Relaxed structures from a DFT study of the aqueous cleavage of the Al-O bond of Al(OH)2(H2O)-OSi(OH)3 (a cluster model of a silicate of Al) by H2PO4⁻; 3 further explicit waters

They can include metastable forms and fragments. Learned potentials proposed many of the starting structures.

The reactants' complex (1 Al, 15 H, 14 O, 1 P and 1 Si atoms, charge -1, singlet), relaxed in B3LYP-D4 in a continuum of water:
32
pbc="F F F"
O -2.167 1.495 0.207
Si -1.601 0.613 -1.063
O -2.673 0.549 -2.308
O -0.336 1.432 -1.715
O -1.206 -0.866 -0.578
Al -0.365 -1.68 0.709
O 0.572 -2.984 0.006
O -1.503 -2.037 1.985
O 0.89 -0.511 1.371
O 4.146 -0.49 -2.401
P 2.831 -0.628 -1.708
O 1.683 -0.114 -2.705
O 2.554 -2.184 -1.514
O 2.667 0.087 -0.373
O 0.039 1.902 1.976
O 1.591 2.54 -0.203
O -3.277 0.008 2.139
H -2.661 0.976 0.904
H -3.396 -0.092 -2.248
H 0.275 1.962 -1.137
H 0.932 -3.665 0.592
H -1.189 -2.406 2.821
H 0.562 0.383 1.709
H 1.636 -0.299 0.699
H 0.936 0.398 -2.3
H 1.773 -2.453 -0.929
H -0.808 1.887 1.481
H 0.655 2.332 1.342
H 2.129 1.708 -0.295
H 2.139 3.265 -0.537
H -4.157 -0.342 1.935
H -2.673 -0.783 2.139

The products' complex (1 Al, 15 H, 14 O, 1 P and 1 Si atoms, charge -1, singlet), relaxed in B3LYP-D4 in a continuum of water:
32
pbc="F F F"
O 1.986 1.965 1.432
Si 2.01 0.461 2.075
O 0.454 -0.031 2.283
O 2.798 0.537 3.513
O 2.866 -0.619 1.22
Al -0.881 -1.689 -0.6
O -0.493 -2.12 1.072
O 0.344 -2.31 -1.694
O -2.552 -2.033 -1.022
O -2.385 1.951 -1.028
P -1.103 1.446 -0.287
O -0.714 0.064 -0.826
O -1.564 1.281 1.221
O 0.012 2.439 -0.418
O 1.948 1.751 -2.243
O -4.13 0.085 -1.312
O 2.598 -0.802 -1.389
H 1.297 2.184 0.757
H 0.149 -0.905 1.869
H 2.418 1.089 4.212
H -1.216 -2.464 1.614
H 0.554 -3.253 -1.657
H -3.599 -0.756 -1.186
H -2.92 -2.917 -0.888
H 2.752 -0.677 0.222
H -0.847 0.844 1.772
H 1.256 2.049 -1.604
H 2.691 2.359 -2.108
H -4.774 0.096 -0.588
H -3.115 1.235 -1.139
H 2.368 0.098 -1.722
H 1.793 -1.358 -1.549

An intermediate (1 Al, 15 H, 14 O, 1 P and 1 Si atoms, charge -1, singlet), relaxed in B3LYP-D4 in a continuum of water:
32
pbc="F F F"
O 3.355 2.147 -0.346
Si 1.943 1.316 -0.516
O 2.301 -0.288 -0.656
O 1.366 1.896 -1.936
O 0.93 1.546 0.708
Al -0.692 1.237 1.271
O -0.856 1.244 3.018
O -1.755 2.328 0.384
O -1.333 1.503 -2.148
O -1.282 -2.622 2.02
P -0.638 -1.858 0.8
O -1.301 -2.589 -0.423
O -1.162 -0.412 0.803
O 0.859 -1.945 0.804
O 1.664 -1.39 -3.092
O -1.01 -1.172 4.164
O -1.031 -1.235 -2.584
H 3.972 1.843 0.335
H 1.771 -0.916 -0.084
H 0.397 1.779 -2.095
H -0.608 2.023 3.532
H -2.684 2.365 0.649
H -1.817 2.021 -2.807
H -1.612 1.852 -1.256
H -1.205 -2.063 -1.303
H -1.19 -0.278 -2.408
H 1.982 -1.016 -2.235
H 1.971 -2.31 -3.095
H -0.173 -1.352 4.619
H -0.92 -0.245 3.799
H -1.17 -2.113 2.896
H -0.071 -1.298 -2.82

An intermediate (1 Al, 15 H, 14 O, 1 P and 1 Si atoms, charge -1, singlet), relaxed in B3LYP-D4 in a continuum of water:
32
pbc="F F F"
O 1.021 -2.418 -1.765
Si 1.777 -1.093 -1.183
O 3.149 -1.405 -0.372
O 2.195 -0.084 -2.391
O 0.673 -0.389 -0.151
Al -1.262 -0.548 0.088
O -1.545 0.702 -1.157
O -1.182 -2.257 -0.367
O -3.237 -0.746 0.481
O -1.126 0.021 1.773
P -0.126 0.866 2.628
O -0.556 2.396 2.407
O 1.272 0.682 2.009
O -0.238 0.571 4.088
O -0.08 0.931 -3.404
O -0.477 3.006 -0.19
O 2.904 -1.458 2.303
H 0.137 -2.564 -1.315
H 3.097 -1.525 0.617
H 1.421 0.321 -2.87
H -2.47 0.9 -1.36
H -1.999 -2.766 -0.45
H -3.651 -0.008 0.961
H -3.837 -0.962 -0.253
H -0.51 2.672 1.443
H 1.042 0.1 0.705
H -0.65 0.871 -2.589
H -0.013 1.879 -3.595
H 0.444 3.037 -0.49
H -0.85 2.178 -0.594
H 2.275 -0.692 2.348
H 2.405 -2.216 2.644
